Relaxed structures from a DFT study of an adlayer of NH on Ru/Si-terminated CsCl-type RuSi(110)

They can include metastable forms and reference structures, such as a clean host or a free molecule. Learned potentials proposed many of the starting structures, and made any amorphous part.

A slab (HNRu32Si32), relaxed in rev-vdW-DF2 with the first 32 atoms held:
66
Lattice="10.1525 0 0 -3.3842 9.5719 0 0 0 22.5" pbc="T T F"
Ru 0.846 1.196 6
Si 3.384 1.196 6
Ru 5.922 1.196 6
Si 8.46 1.196 6
Si 0 3.59 6
Ru 2.538 3.59 6
Si 5.076 3.59 6
Ru 7.614 3.59 6
Ru -0.846 5.982 6
Si 1.692 5.982 6
Ru 4.23 5.982 6
Si 6.768 5.982 6
Si -1.692 8.375 6
Ru 0.846 8.375 6
Si 3.384 8.375 6
Ru 5.922 8.375 6
Si 0 0 8.072
Ru 2.538 0 8.072
Si 5.076 0 8.072
Ru 7.614 0 8.072
Ru -0.846 2.393 8.072
Si 1.692 2.393 8.072
Ru 4.23 2.393 8.072
Si 6.768 2.393 8.072
Si -1.692 4.786 8.072
Ru 0.846 4.786 8.072
Si 3.384 4.786 8.072
Ru 5.922 4.786 8.072
Ru -2.538 7.179 8.072
Si 0 7.179 8.072
Ru 2.538 7.179 8.072
Si 5.076 7.179 8.072
Ru 0.855 1.184 10.09
Ru 5.931 1.202 10.087
Ru 2.553 3.585 10.09
Ru 7.633 3.6 10.149
Ru -0.85 5.961 10.149
Ru 4.21 6.001 10.079
Ru 0.844 8.365 10.087
Ru 5.898 8.388 10.079
Si 3.398 1.187 10.182
Si 8.466 1.198 10.177
Si 0.017 3.577 10.168
Si 5.07 3.588 10.162
Si 1.693 5.977 10.177
Si 6.727 6.012 10.167
Si -1.693 8.381 10.162
Si 3.381 8.378 10.182
Ru 7.614 0.023 12.126
Ru 4.271 2.389 12.128
Ru 5.829 4.792 12.113
Ru 2.516 7.171 12.126
Ru 7.577 7.265 12.113
Ru -0.828 9.534 12.128
Si 1.805 2.313 12.221
Ru -0.726 2.36 12.155
Ru 0.917 4.683 12.155
Si 5.061 7.189 12.239
Si 1.694 9.57 12.223
Si 0.007 0.049 12.346
Si 6.815 2.417 12.259
Si 3.34 4.762 12.346
Si 8.191 4.976 12.284
Si -0.008 7.127 12.259
N -0.793 4.15 13.281
H -0.805 4.158 14.304

A slab (HNRu32Si32), relaxed in rev-vdW-DF2 with the first 32 atoms held:
66
Lattice="10.1525 0 0 -3.3842 9.5719 0 0 0 22.5" pbc="T T F"
Ru 0.846 1.196 6
Si 3.384 1.196 6
Ru 5.922 1.196 6
Si 8.46 1.196 6
Si 0 3.59 6
Ru 2.538 3.59 6
Si 5.076 3.59 6
Ru 7.614 3.59 6
Ru -0.846 5.982 6
Si 1.692 5.982 6
Ru 4.23 5.982 6
Si 6.768 5.982 6
Si -1.692 8.375 6
Ru 0.846 8.375 6
Si 3.384 8.375 6
Ru 5.922 8.375 6
Si 0 0 8.072
Ru 2.538 0 8.072
Si 5.076 0 8.072
Ru 7.614 0 8.072
Ru -0.846 2.393 8.072
Si 1.692 2.393 8.072
Ru 4.23 2.393 8.072
Si 6.768 2.393 8.072
Si -1.692 4.786 8.072
Ru 0.846 4.786 8.072
Si 3.384 4.786 8.072
Ru 5.922 4.786 8.072
Ru -2.538 7.179 8.072
Si 0 7.179 8.072
Ru 2.538 7.179 8.072
Si 5.076 7.179 8.072
Ru 0.846 1.197 10.105
Ru 5.922 1.197 10.091
Ru 2.538 3.59 10.085
Ru 7.611 3.586 10.065
Ru -0.846 5.982 10.15
Ru 4.23 5.983 10.105
Ru 0.849 8.38 10.065
Ru 5.922 8.376 10.085
Si 3.39 1.196 10.176
Si 8.454 1.197 10.176
Si 0.003 3.583 10.182
Si 5.078 3.584 10.176
Si 1.699 5.981 10.182
Si 6.761 5.984 10.183
Si -1.696 8.383 10.183
Si 3.382 8.381 10.176
Ru 4.226 2.396 12.122
Ru 9.276 2.414 12.125
Ru 0.918 4.735 12.124
Ru 5.952 4.764 12.125
Ru 2.508 7.2 12.125
Ru 7.543 7.229 12.124
Ru -0.816 9.551 12.125
Ru 4.234 9.569 12.122
Si 0.001 0.019 12.27
Si 5.099 0.033 12.287
Si 1.691 2.373 12.27
Si 6.745 2.361 12.286
Si 3.402 4.793 12.27
Si 8.448 4.769 12.274
Si 0.012 7.195 12.274
Si 5.058 7.172 12.27
N -0.846 5.981 13.364
H -0.844 5.98 14.391

A slab (H4N4Ru32Si32), relaxed in rev-vdW-DF2 with the first 32 atoms held:
72
Lattice="10.1525 0 0 -3.3842 9.5719 0 0 0 22.5" pbc="T T F"
Ru 0.846 1.196 6
Si 3.384 1.196 6
Ru 5.922 1.196 6
Si 8.46 1.196 6
Si 0 3.59 6
Ru 2.538 3.59 6
Si 5.076 3.59 6
Ru 7.614 3.59 6
Ru -0.846 5.982 6
Si 1.692 5.982 6
Ru 4.23 5.982 6
Si 6.768 5.982 6
Si -1.692 8.375 6
Ru 0.846 8.375 6
Si 3.384 8.375 6
Ru 5.922 8.375 6
Si 0 0 8.072
Ru 2.538 0 8.072
Si 5.076 0 8.072
Ru 7.614 0 8.072
Ru -0.846 2.393 8.072
Si 1.692 2.393 8.072
Ru 4.23 2.393 8.072
Si 6.768 2.393 8.072
Si -1.692 4.786 8.072
Ru 0.846 4.786 8.072
Si 3.384 4.786 8.072
Ru 5.922 4.786 8.072
Ru -2.538 7.179 8.072
Si 0 7.179 8.072
Ru 2.538 7.179 8.072
Si 5.076 7.179 8.072
Ru 5.922 1.197 10.073
Si -0.013 3.598 10.137
Si 5.088 3.581 10.137
Ru 7.614 3.59 10.073
Ru -0.846 5.983 10.073
Si -1.68 8.367 10.137
Ru 0.846 8.376 10.073
Si 3.372 8.385 10.137
Ru 0.846 1.197 10.179
Si 3.425 1.168 10.186
Si 8.419 1.226 10.186
Ru 2.538 3.59 10.179
Si 1.651 6.012 10.186
Ru 4.23 5.983 10.179
Si 6.809 5.954 10.186
Ru 5.922 8.376 10.179
Ru 4.388 2.426 12.141
Ru -0.868 2.553 12.141
Ru 5.944 4.626 12.141
Ru 0.687 4.753 12.141
Ru -2.38 7.212 12.141
Ru 2.516 7.34 12.141
Ru -0.825 9.412 12.141
Ru 4.072 9.539 12.141
Si 4.947 0.092 12.225
Si 9.849 0.214 12.214
Si 1.995 2.179 12.214
Si 6.897 2.302 12.225
Si 8.331 4.877 12.226
Si 3.081 5.001 12.214
Si 5.379 6.965 12.214
Si 0.129 7.088 12.226
N 0.89 2.96 13.309
N 4.186 4.219 13.309
N 4.274 7.746 13.309
N -2.582 9.005 13.309
H 0.967 2.906 14.326
H 4.109 4.274 14.326
H 4.351 7.691 14.326
H -2.659 9.06 14.326

A slab (H4N4Ru32Si32), relaxed in rev-vdW-DF2 with the first 32 atoms held:
72
Lattice="10.1525 0 0 -3.3842 9.5719 0 0 0 22.5" pbc="T T F"
Ru 0.846 1.196 6
Si 3.384 1.196 6
Ru 5.922 1.196 6
Si 8.46 1.196 6
Si 0 3.59 6
Ru 2.538 3.59 6
Si 5.076 3.59 6
Ru 7.614 3.59 6
Ru -0.846 5.982 6
Si 1.692 5.982 6
Ru 4.23 5.982 6
Si 6.768 5.982 6
Si -1.692 8.375 6
Ru 0.846 8.375 6
Si 3.384 8.375 6
Ru 5.922 8.375 6
Si 0 0 8.072
Ru 2.538 0 8.072
Si 5.076 0 8.072
Ru 7.614 0 8.072
Ru -0.846 2.393 8.072
Si 1.692 2.393 8.072
Ru 4.23 2.393 8.072
Si 6.768 2.393 8.072
Si -1.692 4.786 8.072
Ru 0.846 4.786 8.072
Si 3.384 4.786 8.072
Ru 5.922 4.786 8.072
Ru -2.538 7.179 8.072
Si 0 7.179 8.072
Ru 2.538 7.179 8.072
Si 5.076 7.179 8.072
Ru 0.846 1.197 10.117
Ru 5.922 1.196 10.079
Ru 2.538 3.59 10.117
Ru 7.614 3.589 10.078
Ru -0.846 5.982 10.079
Ru 4.231 5.982 10.117
Ru 0.846 8.375 10.079
Ru 5.922 8.376 10.117
Si 3.395 1.188 10.163
Si 8.449 1.204 10.164
Si -0.011 3.597 10.164
Si 5.087 3.582 10.163
Si 1.681 5.99 10.164
Si 6.779 5.974 10.164
Si -1.681 8.368 10.163
Si 3.373 8.383 10.163
Ru 7.561 0.037 12.099
Ru 4.282 2.356 12.098
Ru 9.254 2.43 12.098
Ru 5.975 4.748 12.099
Ru 0.792 4.823 12.099
Ru -2.486 7.141 12.098
Ru 2.485 7.216 12.098
Ru -0.793 9.534 12.099
Si 0 0.001 12.295
Si 5.076 0 12.266
Si 1.692 2.393 12.295
Si 6.768 2.393 12.265
Si -1.693 4.786 12.266
Si 3.384 4.787 12.295
Si 0 7.179 12.266
Si 5.076 7.18 12.295
N 0.848 1.196 13.394
N 2.527 3.598 13.394
N 4.239 5.978 13.394
N 5.915 8.382 13.394
H 0.847 1.197 14.421
H 2.522 3.602 14.421
H 4.241 5.976 14.421
H 5.912 8.384 14.421

A slab (H4N4Ru32Si32), relaxed in rev-vdW-DF2 with the first 32 atoms held:
72
Lattice="10.1525 0 0 -3.3842 9.5719 0 0 0 22.5" pbc="T T F"
Ru 0.846 1.196 6
Si 3.384 1.196 6
Ru 5.922 1.196 6
Si 8.46 1.196 6
Si 0 3.59 6
Ru 2.538 3.59 6
Si 5.076 3.59 6
Ru 7.614 3.59 6
Ru -0.846 5.982 6
Si 1.692 5.982 6
Ru 4.23 5.982 6
Si 6.768 5.982 6
Si -1.692 8.375 6
Ru 0.846 8.375 6
Si 3.384 8.375 6
Ru 5.922 8.375 6
Si 0 0 8.072
Ru 2.538 0 8.072
Si 5.076 0 8.072
Ru 7.614 0 8.072
Ru -0.846 2.393 8.072
Si 1.692 2.393 8.072
Ru 4.23 2.393 8.072
Si 6.768 2.393 8.072
Si -1.692 4.786 8.072
Ru 0.846 4.786 8.072
Si 3.384 4.786 8.072
Ru 5.922 4.786 8.072
Ru -2.538 7.179 8.072
Si 0 7.179 8.072
Ru 2.538 7.179 8.072
Si 5.076 7.179 8.072
Ru 0.845 1.208 10.077
Ru 5.914 1.17 10.13
Si 0.005 3.566 10.126
Ru 2.55 3.61 10.114
Si 5.097 3.575 10.121
Ru 7.636 3.606 10.13
Ru 4.215 5.964 10.114
Si -1.71 8.388 10.144
Si 3.408 8.378 10.126
Ru 5.911 8.373 10.076
Si 3.352 1.22 10.191
Si 8.472 1.189 10.207
Ru -0.86 6.004 10.176
Si 1.7 5.977 10.168
Si 6.735 6.005 10.191
Ru 0.821 8.381 10.176
Ru -0.733 2.422 12.143
Ru 4.345 2.478 12.131
Ru 0.802 4.612 12.127
Ru 5.88 4.649 12.131
Ru -2.583 7.346 12.149
Ru 2.688 7.278 12.127
Ru 4.241 9.456 12.143
Ru -1.018 9.559 12.149
Si 10.007 0.103 12.207
Si 4.771 0.193 12.236
Si 1.836 2.331 12.213
Si 6.914 2.291 12.199
Si 8.176 5.009 12.236
Si 0.292 6.973 12.207
Si 5.183 7.064 12.213
Si 3.108 4.981 12.266
N -0.901 4.202 13.331
N -0.821 7.76 13.299
N 2.507 9.021 13.331
N 4.206 4.205 13.352
H -0.973 4.249 14.349
H -0.745 7.706 14.316
H 2.439 9.073 14.349
H 4.148 4.246 14.37

A slab (H4N4Ru32Si32), relaxed in rev-vdW-DF2 with the first 32 atoms held:
72
Lattice="10.1525 0 0 -3.3842 9.5719 0 0 0 22.5" pbc="T T F"
Ru 0.846 1.196 6
Si 3.384 1.196 6
Ru 5.922 1.196 6
Si 8.46 1.196 6
Si 0 3.59 6
Ru 2.538 3.59 6
Si 5.076 3.59 6
Ru 7.614 3.59 6
Ru -0.846 5.982 6
Si 1.692 5.982 6
Ru 4.23 5.982 6
Si 6.768 5.982 6
Si -1.692 8.375 6
Ru 0.846 8.375 6
Si 3.384 8.375 6
Ru 5.922 8.375 6
Si 0 0 8.072
Ru 2.538 0 8.072
Si 5.076 0 8.072
Ru 7.614 0 8.072
Ru -0.846 2.393 8.072
Si 1.692 2.393 8.072
Ru 4.23 2.393 8.072
Si 6.768 2.393 8.072
Si -1.692 4.786 8.072
Ru 0.846 4.786 8.072
Si 3.384 4.786 8.072
Ru 5.922 4.786 8.072
Ru -2.538 7.179 8.072
Si 0 7.179 8.072
Ru 2.538 7.179 8.072
Si 5.076 7.179 8.072
Ru 7.626 3.592 10.046
Ru 0.837 1.183 10.135
Ru 5.91 1.199 10.12
Si 0.003 3.594 10.132
Ru 2.563 3.596 10.142
Ru -0.851 5.979 10.059
Si -1.683 8.364 10.139
Ru 0.827 8.377 10.057
Si 3.369 8.378 10.146
Si 3.373 1.188 10.195
Si 8.437 1.227 10.16
Si 5.094 3.583 10.153
Si 6.819 5.94 10.175
Si 1.656 6.01 10.164
Ru 4.241 5.978 10.201
Ru 5.906 8.38 10.192
Ru 4.274 2.425 12.134
Ru -0.845 2.488 12.112
Ru 0.763 4.766 12.104
Ru -2.382 7.18 12.131
Ru 2.476 7.339 12.137
Ru -0.851 9.463 12.129
Ru 4.136 9.559 12.135
Ru 6.015 4.612 12.151
Si 3.113 4.979 12.24
Si 5.372 6.961 12.209
Si 0.102 7.123 12.234
Si 4.917 0.059 12.279
Si 9.895 0.205 12.253
Si 6.867 2.315 12.274
Si 1.722 2.384 12.273
Si 8.431 4.859 12.315
N 4.244 4.21 13.313
N 4.258 7.769 13.284
N -2.56 8.953 13.331
N 5.885 1.187 13.392
H 4.139 4.182 14.329
H 4.337 7.76 14.302
H -2.604 9.012 14.349
H 5.887 1.182 14.419

A slab (H6N6Ru32Si32), relaxed in rev-vdW-DF2 with the first 32 atoms held:
76
Lattice="10.1525 0 0 -3.3842 9.5719 0 0 0 22.5" pbc="T T F"
Ru 0.846 1.196 6
Si 3.384 1.196 6
Ru 5.922 1.196 6
Si 8.46 1.196 6
Si 0 3.59 6
Ru 2.538 3.59 6
Si 5.076 3.59 6
Ru 7.614 3.59 6
Ru -0.846 5.982 6
Si 1.692 5.982 6
Ru 4.23 5.982 6
Si 6.768 5.982 6
Si -1.692 8.375 6
Ru 0.846 8.375 6
Si 3.384 8.375 6
Ru 5.922 8.375 6
Si 0 0 8.072
Ru 2.538 0 8.072
Si 5.076 0 8.072
Ru 7.614 0 8.072
Ru -0.846 2.393 8.072
Si 1.692 2.393 8.072
Ru 4.23 2.393 8.072
Si 6.768 2.393 8.072
Si -1.692 4.786 8.072
Ru 0.846 4.786 8.072
Si 3.384 4.786 8.072
Ru 5.922 4.786 8.072
Ru -2.538 7.179 8.072
Si 0 7.179 8.072
Ru 2.538 7.179 8.072
Si 5.076 7.179 8.072
Ru 0.818 1.203 10.115
Si 3.377 1.2 10.141
Ru 5.899 1.181 10.137
Si 8.456 1.222 10.132
Ru 2.538 3.59 10.112
Ru 7.615 3.59 10.069
Ru -0.822 5.997 10.137
Si 1.7 5.978 10.141
Ru 4.258 5.976 10.115
Si 6.773 5.956 10.132
Si -1.728 8.392 10.135
Si 3.421 8.359 10.135
Ru 5.923 8.376 10.084
Si -0.013 3.608 10.15
Si 5.09 3.571 10.15
Ru 0.846 8.375 10.22
Ru 2.476 0.089 12.128
Ru 7.654 0.053 12.077
Ru 4.179 2.354 12.133
Ru 9.227 2.47 12.094
Ru 6.002 4.71 12.093
Ru 0.898 4.824 12.134
Ru 2.601 7.09 12.129
Ru 7.575 7.126 12.076
Si -0.268 7.355 12.235
Si 1.96 9.397 12.236
Si 6.725 2.363 12.261
Si 1.574 2.492 12.276
Si 3.502 4.686 12.276
Si -1.65 4.816 12.261
Si 5.058 7.184 12.285
Si -3.365 9.568 12.285
N 4.18 0.56 13.289
N 0.896 6.619 13.288
N 0.815 1.233 13.389
N 2.539 3.589 13.405
N 4.263 5.944 13.387
N 5.925 8.374 13.396
H 4.246 0.573 14.308
H 0.832 6.606 14.307
H 0.838 1.221 14.415
H 2.539 3.588 14.431
H 4.241 5.956 14.414
H 5.927 8.373 14.424

A slab (H6N6Ru32Si32), relaxed in rev-vdW-DF2 with the first 32 atoms held:
76
Lattice="10.1525 0 0 -3.3842 9.5719 0 0 0 22.5" pbc="T T F"
Ru 0.846 1.196 6
Si 3.384 1.196 6
Ru 5.922 1.196 6
Si 8.46 1.196 6
Si 0 3.59 6
Ru 2.538 3.59 6
Si 5.076 3.59 6
Ru 7.614 3.59 6
Ru -0.846 5.982 6
Si 1.692 5.982 6
Ru 4.23 5.982 6
Si 6.768 5.982 6
Si -1.692 8.375 6
Ru 0.846 8.375 6
Si 3.384 8.375 6
Ru 5.922 8.375 6
Si 0 0 8.072
Ru 2.538 0 8.072
Si 5.076 0 8.072
Ru 7.614 0 8.072
Ru -0.846 2.393 8.072
Si 1.692 2.393 8.072
Ru 4.23 2.393 8.072
Si 6.768 2.393 8.072
Si -1.692 4.786 8.072
Ru 0.846 4.786 8.072
Si 3.384 4.786 8.072
Ru 5.922 4.786 8.072
Ru -2.538 7.179 8.072
Si 0 7.179 8.072
Ru 2.538 7.179 8.072
Si 5.076 7.179 8.072
Ru 7.615 3.59 10.041
Ru 0.846 8.376 10.041
Ru 5.923 1.197 10.11
Si -0.008 3.597 10.133
Si 5.084 3.582 10.133
Ru -0.846 5.983 10.11
Si -1.685 8.368 10.133
Si 3.377 8.383 10.133
Ru 0.846 1.196 10.203
Si 3.413 1.159 10.157
Si 8.431 1.234 10.157
Ru 2.538 3.59 10.199
Si 6.798 5.944 10.157
Si 1.663 6.02 10.157
Ru 4.23 5.982 10.203
Ru 5.922 8.375 10.199
Ru 4.323 2.41 12.131
Ru -0.9 2.561 12.136
Ru 5.976 4.617 12.136
Ru 0.753 4.769 12.132
Ru -2.446 7.196 12.131
Ru 2.484 7.347 12.136
Ru -0.793 9.403 12.136
Ru 4.137 9.554 12.132
Si 4.955 0.068 12.245
Si 9.881 0.208 12.235
Si 1.964 2.184 12.235
Si 6.889 2.326 12.245
Si 8.339 4.854 12.245
Si 3.112 4.994 12.235
Si 5.348 6.97 12.236
Si 0.121 7.112 12.245
N 0.867 2.986 13.322
N 4.209 4.192 13.321
N 4.251 7.772 13.322
N -2.56 8.978 13.321
N 5.922 1.197 13.373
N -0.847 5.983 13.373
H 0.967 2.98 14.338
H 4.108 4.196 14.338
H 4.351 7.766 14.338
H -2.661 8.982 14.338
H 5.921 1.199 14.4
H -0.847 5.985 14.4

A slab (H6N6Ru32Si32), relaxed in rev-vdW-DF2 with the first 32 atoms held:
76
Lattice="10.1525 0 0 -3.3842 9.5719 0 0 0 22.5" pbc="T T F"
Ru 0.846 1.196 6
Si 3.384 1.196 6
Ru 5.922 1.196 6
Si 8.46 1.196 6
Si 0 3.59 6
Ru 2.538 3.59 6
Si 5.076 3.59 6
Ru 7.614 3.59 6
Ru -0.846 5.982 6
Si 1.692 5.982 6
Ru 4.23 5.982 6
Si 6.768 5.982 6
Si -1.692 8.375 6
Ru 0.846 8.375 6
Si 3.384 8.375 6
Ru 5.922 8.375 6
Si 0 0 8.072
Ru 2.538 0 8.072
Si 5.076 0 8.072
Ru 7.614 0 8.072
Ru -0.846 2.393 8.072
Si 1.692 2.393 8.072
Ru 4.23 2.393 8.072
Si 6.768 2.393 8.072
Si -1.692 4.786 8.072
Ru 0.846 4.786 8.072
Si 3.384 4.786 8.072
Ru 5.922 4.786 8.072
Ru -2.538 7.179 8.072
Si 0 7.179 8.072
Ru 2.538 7.179 8.072
Si 5.076 7.179 8.072
Si 3.377 1.202 10.149
Ru 5.913 1.198 10.098
Si 8.412 1.213 10.138
Si -0.032 3.613 10.116
Si 5.074 3.563 10.137
Ru 7.607 3.604 10.061
Ru -0.863 5.983 10.06
Si 1.659 6.024 10.138
Si 6.806 5.956 10.115
Si -1.667 8.386 10.138
Ru 0.842 8.384 10.098
Si 3.396 8.368 10.133
Ru 0.859 1.194 10.195
Ru 2.544 3.579 10.195
Ru 4.254 5.951 10.193
Ru 5.961 8.363 10.193
Ru 9.251 2.43 12.078
Ru 5.986 4.652 12.105
Ru 0.793 4.827 12.078
Ru -2.39 7.164 12.105
Ru 2.555 7.266 12.139
Ru 4.154 9.529 12.138
Si 9.943 0.188 12.236
Ru 4.384 2.298 12.242
Si 8.42 4.815 12.231
Si 3.138 4.922 12.236
Si 5.401 6.95 12.202
Ru -0.705 9.459 12.243
Si 1.449 2.566 12.276
Si 1.721 9.553 12.261
Si 6.777 2.164 12.456
Si 0.221 7.251 12.464
N 2.644 1.721 13.254
N 4.314 4.154 13.281
N 4.305 7.725 13.309
N -2.479 8.906 13.281
N 7.608 3.564 13.375
N -0.823 5.998 13.376
H 2.628 1.733 14.276
H 4.28 4.176 14.303
H 4.36 7.686 14.327
H -2.511 8.93 14.302
H 7.63 3.608 14.402
H -0.858 5.96 14.403

A slab (H6N6Ru32Si32), relaxed in rev-vdW-DF2 with the first 32 atoms held:
76
Lattice="10.1525 0 0 -3.3842 9.5719 0 0 0 22.5" pbc="T T F"
Ru 0.846 1.196 6
Si 3.384 1.196 6
Ru 5.922 1.196 6
Si 8.46 1.196 6
Si 0 3.59 6
Ru 2.538 3.59 6
Si 5.076 3.59 6
Ru 7.614 3.59 6
Ru -0.846 5.982 6
Si 1.692 5.982 6
Ru 4.23 5.982 6
Si 6.768 5.982 6
Si -1.692 8.375 6
Ru 0.846 8.375 6
Si 3.384 8.375 6
Ru 5.922 8.375 6
Si 0 0 8.072
Ru 2.538 0 8.072
Si 5.076 0 8.072
Ru 7.614 0 8.072
Ru -0.846 2.393 8.072
Si 1.692 2.393 8.072
Ru 4.23 2.393 8.072
Si 6.768 2.393 8.072
Si -1.692 4.786 8.072
Ru 0.846 4.786 8.072
Si 3.384 4.786 8.072
Ru 5.922 4.786 8.072
Ru -2.538 7.179 8.072
Si 0 7.179 8.072
Ru 2.538 7.179 8.072
Si 5.076 7.179 8.072
Ru -0.858 5.965 10.044
Ru 5.925 1.2 10.116
Si 8.47 1.189 10.146
Si -0.046 3.605 10.116
Si 5.066 3.596 10.147
Ru 7.613 3.587 10.064
Si 6.799 5.945 10.116
Si 1.667 6.017 10.112
Ru 0.822 8.342 10.053
Si -1.651 8.363 10.112
Ru 0.876 1.204 10.223
Si 3.422 1.204 10.175
Ru 2.548 3.607 10.188
Ru 4.227 6.013 10.223
Si 3.379 8.414 10.175
Ru 5.936 8.391 10.188
Ru 2.676 0.002 12.135
Ru 9.17 2.433 12.139
Ru 6.005 4.67 12.139
Ru 0.768 4.859 12.069
Ru -2.443 7.13 12.069
Ru 2.494 7.309 12.135
Si 6.758 2.378 12.181
Si 1.444 2.632 12.223
Si 5.385 7.025 12.223
Si 0.093 7.311 12.227
Ru 7.545 0.07 12.268
Ru 4.32 2.35 12.268
Si 8.427 4.739 12.287
Si 3.101 4.998 12.25
Si -3.089 9.376 12.25
Si 5.338 0.37 12.907
N 9.335 0.663 13.294
N 2.533 1.759 13.268
N 4.282 4.237 13.294
N -0.776 6.082 13.305
N 4.198 7.761 13.268
N 0.958 8.532 13.471
H 9.344 0.604 14.314
H 2.502 1.788 14.289
H 4.223 4.225 14.314
H -0.773 6.085 14.332
H 4.235 7.741 14.289
H 0.839 8.364 14.479

A slab (H8N8Ru32Si32), relaxed in rev-vdW-DF2 with the first 32 atoms held:
80
Lattice="10.1525 0 0 -3.3842 9.5719 0 0 0 22.5" pbc="T T F"
Ru 0.846 1.196 6
Si 3.384 1.196 6
Ru 5.922 1.196 6
Si 8.46 1.196 6
Si 0 3.59 6
Ru 2.538 3.59 6
Si 5.076 3.59 6
Ru 7.614 3.59 6
Ru -0.846 5.982 6
Si 1.692 5.982 6
Ru 4.23 5.982 6
Si 6.768 5.982 6
Si -1.692 8.375 6
Ru 0.846 8.375 6
Si 3.384 8.375 6
Ru 5.922 8.375 6
Si 0 0 8.072
Ru 2.538 0 8.072
Si 5.076 0 8.072
Ru 7.614 0 8.072
Ru -0.846 2.393 8.072
Si 1.692 2.393 8.072
Ru 4.23 2.393 8.072
Si 6.768 2.393 8.072
Si -1.692 4.786 8.072
Ru 0.846 4.786 8.072
Si 3.384 4.786 8.072
Ru 5.922 4.786 8.072
Ru -2.538 7.179 8.072
Si 0 7.179 8.072
Ru 2.538 7.179 8.072
Si 5.076 7.179 8.072
Si 3.411 1.177 10.129
Ru 5.922 1.197 10.103
Si 8.432 1.216 10.129
Si 0.001 3.589 10.119
Si 5.075 3.59 10.12
Ru 7.614 3.589 10.103
Ru -0.846 5.983 10.103
Si 1.664 6.003 10.129
Si 6.796 5.963 10.129
Si -1.693 8.377 10.119
Ru 0.845 8.375 10.103
Si 3.385 8.374 10.119
Ru 0.846 1.196 10.198
Ru 2.538 3.589 10.198
Ru 4.23 5.982 10.198
Ru 5.922 8.375 10.198
Ru 4.328 2.416 12.124
Ru -0.858 2.494 12.123
Ru 5.933 4.686 12.123
Ru 0.747 4.763 12.123
Ru -2.44 7.202 12.123
Ru 2.527 7.28 12.123
Ru -0.835 9.472 12.123
Ru 4.131 9.549 12.123
Si 4.96 0.081 12.24
Si 9.876 0.196 12.213
Si 1.967 2.199 12.213
Si 6.882 2.311 12.241
Si 8.345 4.867 12.239
Si 3.108 4.982 12.213
Si 5.352 6.984 12.213
Si 0.115 7.098 12.241
N 0.867 2.977 13.304
N 4.209 4.204 13.303
N 4.252 7.763 13.303
N -2.56 8.99 13.303
N 5.919 1.197 13.372
N 7.616 3.588 13.371
N -0.849 5.983 13.371
N 0.847 8.374 13.372
H 0.933 2.932 14.322
H 4.144 4.251 14.322
H 4.317 7.718 14.322
H -2.624 9.036 14.322
H 5.915 1.199 14.399
H 7.62 3.587 14.398
H -0.851 5.984 14.398
H 0.85 8.373 14.398

A slab (H8N8Ru32Si32), relaxed in rev-vdW-DF2 with the first 32 atoms held:
80
Lattice="10.1525 0 0 -3.3842 9.5719 0 0 0 22.5" pbc="T T F"
Ru 0.846 1.196 6
Si 3.384 1.196 6
Ru 5.922 1.196 6
Si 8.46 1.196 6
Si 0 3.59 6
Ru 2.538 3.59 6
Si 5.076 3.59 6
Ru 7.614 3.59 6
Ru -0.846 5.982 6
Si 1.692 5.982 6
Ru 4.23 5.982 6
Si 6.768 5.982 6
Si -1.692 8.375 6
Ru 0.846 8.375 6
Si 3.384 8.375 6
Ru 5.922 8.375 6
Si 0 0 8.072
Ru 2.538 0 8.072
Si 5.076 0 8.072
Ru 7.614 0 8.072
Ru -0.846 2.393 8.072
Si 1.692 2.393 8.072
Ru 4.23 2.393 8.072
Si 6.768 2.393 8.072
Si -1.692 4.786 8.072
Ru 0.846 4.786 8.072
Si 3.384 4.786 8.072
Ru 5.922 4.786 8.072
Ru -2.538 7.179 8.072
Si 0 7.179 8.072
Ru 2.538 7.179 8.072
Si 5.076 7.179 8.072
Si 3.373 1.204 10.119
Ru 5.911 1.209 10.141
Si 8.43 1.21 10.11
Si -0.029 3.61 10.089
Si 5.072 3.59 10.111
Ru 7.603 3.605 10.075
Ru -0.865 5.987 10.075
Si 1.669 6.006 10.11
Si 6.803 5.957 10.101
Si -1.694 8.379 10.111
Ru 0.83 8.38 10.141
Si 3.395 8.368 10.127
Ru 0.882 1.179 10.206
Ru 2.567 3.561 10.206
Ru 4.238 5.967 10.195
Ru 5.939 8.373 10.195
Ru 9.275 2.427 12.051
Ru 5.974 4.663 12.1
Ru 0.803 4.804 12.051
Ru -2.405 7.171 12.1
Ru 2.563 7.237 12.128
Ru 4.184 9.529 12.128
Si 9.936 0.204 12.247
Ru 4.319 2.336 12.216
Si 8.425 4.811 12.243
Si 3.12 4.923 12.247
Si 5.391 6.956 12.175
Ru -0.762 9.507 12.216
Si 6.844 2.281 12.299
Si 1.441 2.571 12.295
Si 0.131 7.145 12.298
Si 1.705 9.563 12.326
N 2.628 1.731 13.258
N 4.308 4.172 13.276
N 4.299 7.728 13.276
N -2.497 8.905 13.276
N 7.61 3.578 13.377
N -0.836 5.99 13.377
N 5.989 1.129 13.461
N 0.931 8.335 13.461
H 2.621 1.736 14.282
H 4.258 4.151 14.298
H 4.361 7.684 14.295
H -2.494 8.959 14.298
H 7.601 3.602 14.405
H -0.861 5.992 14.405
H 6.035 1.1 14.487
H 0.973 8.3 14.486
